Relaxed structures from a DFT study of these cases:
- Si in place of one Sc atom 0.2 Å below the Al/Sc-terminated Al3Sc(111) surface
- Si in place of one Sc atom 2.6 Å below the Al/Sc-terminated Al3Sc(111) surface
- Si in place of one Sc atom 4.9 Å below the Al/Sc-terminated Al3Sc(111) surface

They can include metastable forms, forms that only their symmetry keeps from distorting, and reference structures, such as a clean host or a free molecule. Many lattices were held, and may come from another functional. Learned potentials proposed many of the starting structures, and made any amorphous part.

A slab (54 Al, 17 Sc and 1 Si atoms), relaxed in rev-vdW-DF2 with the first 24 atoms held:
72
Lattice="10.0212 0 0 -5.0106 8.6786 0 0 0 25.3" pbc="T T F"
Sc 3.34 0 5.5
Al 8.351 0 5.5
Al 0.835 1.446 5.5
Al 5.846 1.446 5.5
Sc -1.67 2.893 5.5
Al 3.34 2.893 5.5
Al 0.835 4.339 5.5
Al 5.846 4.339 5.5
Al -1.67 5.786 5.5
Sc 3.34 5.786 5.5
Al -4.176 7.232 5.5
Al 0.835 7.232 5.5
Al 1.67 0 7.862
Sc 6.681 0 7.862
Al -0.835 1.446 7.862
Al 4.176 1.446 7.862
Sc 1.67 2.893 7.862
Al 6.681 2.893 7.862
Al -0.835 4.339 7.862
Al 4.175 4.339 7.862
Sc -3.34 5.786 7.862
Al 1.67 5.786 7.862
Al -0.835 7.232 7.862
Al 4.175 7.232 7.862
Sc 0.003 0.002 10.237
Al 5.018 0.003 10.242
Al 2.505 1.452 10.242
Al 7.518 1.45 10.237
Al 0.006 2.892 10.235
Al -2.506 4.339 10.239
Al 2.507 4.34 10.234
Sc 0 5.789 10.239
Al 5.016 5.785 10.237
Al -2.501 7.234 10.236
Al 2.501 7.243 10.235
Sc 5.011 2.894 10.26
Al 8.349 0.003 12.599
Al 0.843 1.436 12.606
Al 5.845 1.454 12.635
Sc -1.666 2.887 12.629
Al 3.342 2.902 12.62
Al 0.84 4.336 12.591
Al 5.835 4.338 12.628
Al -1.662 5.774 12.605
Sc 3.335 5.797 12.595
Al -4.175 7.231 12.591
Al 0.837 7.23 12.613
Sc -1.656 8.676 12.627
Sc 1.643 2.889 14.925
Sc -3.307 5.823 14.928
Sc 1.694 8.654 14.941
Al 1.714 0.009 15.003
Al 9.177 1.445 15.015
Al -0.851 4.316 15.002
Al 1.7 5.774 14.99
Al 4.182 7.208 14.991
Al -0.822 7.26 15.023
Al 4.186 1.481 15.091
Al 6.665 2.91 15.081
Al 4.176 4.34 15.058
Sc 0.013 5.734 17.307
Al 4.99 5.732 17.343
Sc -4.967 8.639 17.289
Al 2.55 1.452 17.384
Si 5.317 2.424 17.395
Al 2.575 4.322 17.368
Al 7.511 4.279 17.394
Al 7.632 1.331 17.529
Al -0.009 2.854 17.505
Al 2.558 7.145 17.519
Al -2.465 7.225 17.536
Al 0.068 8.537 17.502

A slab (54 Al, 17 Sc and 1 Si atoms), relaxed in rev-vdW-DF2 with the first 24 atoms held:
72
Lattice="10.0212 0 0 -5.0106 8.6786 0 0 0 25.3" pbc="T T F"
Sc 3.34 0 5.5
Al 8.351 0 5.5
Al 0.835 1.446 5.5
Al 5.846 1.446 5.5
Sc -1.67 2.893 5.5
Al 3.34 2.893 5.5
Al 0.835 4.339 5.5
Al 5.846 4.339 5.5
Al -1.67 5.786 5.5
Sc 3.34 5.786 5.5
Al -4.176 7.232 5.5
Al 0.835 7.232 5.5
Al 1.67 0 7.862
Sc 6.681 0 7.862
Al -0.835 1.446 7.862
Al 4.176 1.446 7.862
Sc 1.67 2.893 7.862
Al 6.681 2.893 7.862
Al -0.835 4.339 7.862
Al 4.175 4.339 7.862
Sc -3.34 5.786 7.862
Al 1.67 5.786 7.862
Al -0.835 7.232 7.862
Al 4.175 7.232 7.862
Sc -0.002 0.009 10.229
Al 2.498 1.45 10.239
Al 7.51 1.448 10.237
Al 0.004 2.897 10.237
Sc 5.005 2.884 10.234
Al -2.506 4.34 10.246
Al 2.508 4.335 10.237
Sc 0.007 5.789 10.229
Al 5.01 5.786 10.246
Al -2.506 7.233 10.244
Al 2.506 7.238 10.237
Al 0.006 8.674 10.239
Sc 3.355 0.026 12.607
Al 0.837 1.431 12.618
Al 5.851 1.457 12.614
Al 3.346 2.903 12.614
Sc 8.362 2.864 12.608
Al 0.815 4.335 12.612
Sc 3.31 5.781 12.608
Al 0.821 7.226 12.618
Al 3.346 8.66 12.612
Al 5.866 4.375 12.68
Al -1.725 5.78 12.665
Al 5.867 7.184 12.665
Al 4.143 1.391 15.036
Al 9.158 1.479 15.025
Sc 1.661 2.884 14.953
Al 6.682 2.941 15.003
Al -0.928 4.353 15.009
Al 4.217 4.365 15.003
Al 1.712 5.778 15.024
Al -0.904 7.21 15.001
Al 4.236 7.157 15.01
Al -3.325 8.607 15.002
Sc 1.666 8.666 14.953
Si 6.685 5.773 15.474
Sc 10.006 0.012 17.311
Sc 4.986 2.851 17.306
Sc 0.017 5.778 17.309
Al 2.5 1.427 17.489
Al 7.497 1.447 17.509
Al -0.024 2.891 17.488
Al 2.517 4.324 17.508
Al 2.516 7.21 17.486
Al -0.016 8.664 17.489
Al 7.507 4.319 17.625
Al 5 5.768 17.62
Al -2.504 7.235 17.671

A slab (54 Al, 17 Sc and 1 Si atoms), relaxed in rev-vdW-DF2 with the first 24 atoms held:
72
Lattice="10.0212 0 0 -5.0106 8.6786 0 0 0 25.3" pbc="T T F"
Sc 3.34 0 5.5
Al 8.351 0 5.5
Al 0.835 1.446 5.5
Al 5.846 1.446 5.5
Sc -1.67 2.893 5.5
Al 3.34 2.893 5.5
Al 0.835 4.339 5.5
Al 5.846 4.339 5.5
Al -1.67 5.786 5.5
Sc 3.34 5.786 5.5
Al -4.176 7.232 5.5
Al 0.835 7.232 5.5
Al 1.67 0 7.862
Sc 6.681 0 7.862
Al -0.835 1.446 7.862
Al 4.176 1.446 7.862
Sc 1.67 2.893 7.862
Al 6.681 2.893 7.862
Al -0.835 4.339 7.862
Al 4.175 4.339 7.862
Sc -3.34 5.786 7.862
Al 1.67 5.786 7.862
Al -0.835 7.232 7.862
Al 4.175 7.232 7.862
Al 7.504 1.449 10.244
Al 0.004 2.878 10.247
Sc 5.025 2.919 10.225
Al 2.514 4.33 10.245
Sc 0.013 5.76 10.225
Al 2.491 7.228 10.246
Sc 4.982 8.677 10.226
Al 2.526 1.406 10.288
Al -2.499 4.352 10.251
Al 5.018 5.798 10.251
Al -2.486 7.266 10.291
Al -0.046 8.676 10.286
Al 0.895 1.399 12.602
Al 5.791 1.422 12.598
Al 3.345 2.831 12.6
Sc 8.35 2.884 12.626
Al 0.822 4.341 12.619
Al 5.837 4.327 12.625
Al -1.679 5.844 12.611
Sc 3.332 5.782 12.626
Al -4.12 7.256 12.61
Al 0.767 7.257 12.601
Al 3.348 8.669 12.618
Si 3.387 0.043 13.03
Al -0.85 1.472 15.025
Sc 1.654 2.907 14.977
Al 6.704 2.88 15.016
Al -0.863 4.309 15.026
Al 4.152 4.353 15.016
Al 1.7 5.786 15.027
Sc 6.66 5.751 14.973
Al 4.163 7.193 15.026
Al -3.332 8.667 15.043
Sc 1.688 8.672 14.975
Al 4.17 1.44 15.087
Al -0.849 7.23 15.054
Sc 5.018 2.904 17.319
Sc 0.005 5.774 17.315
Sc 5 8.676 17.312
Al 2.516 1.428 17.513
Al 7.528 1.474 17.543
Al -0.028 2.883 17.511
Al -2.486 4.315 17.505
Al 2.525 4.363 17.543
Al 4.98 5.79 17.503
Al 2.513 7.204 17.512
Al -2.494 7.251 17.528
Al -0.02 8.677 17.517
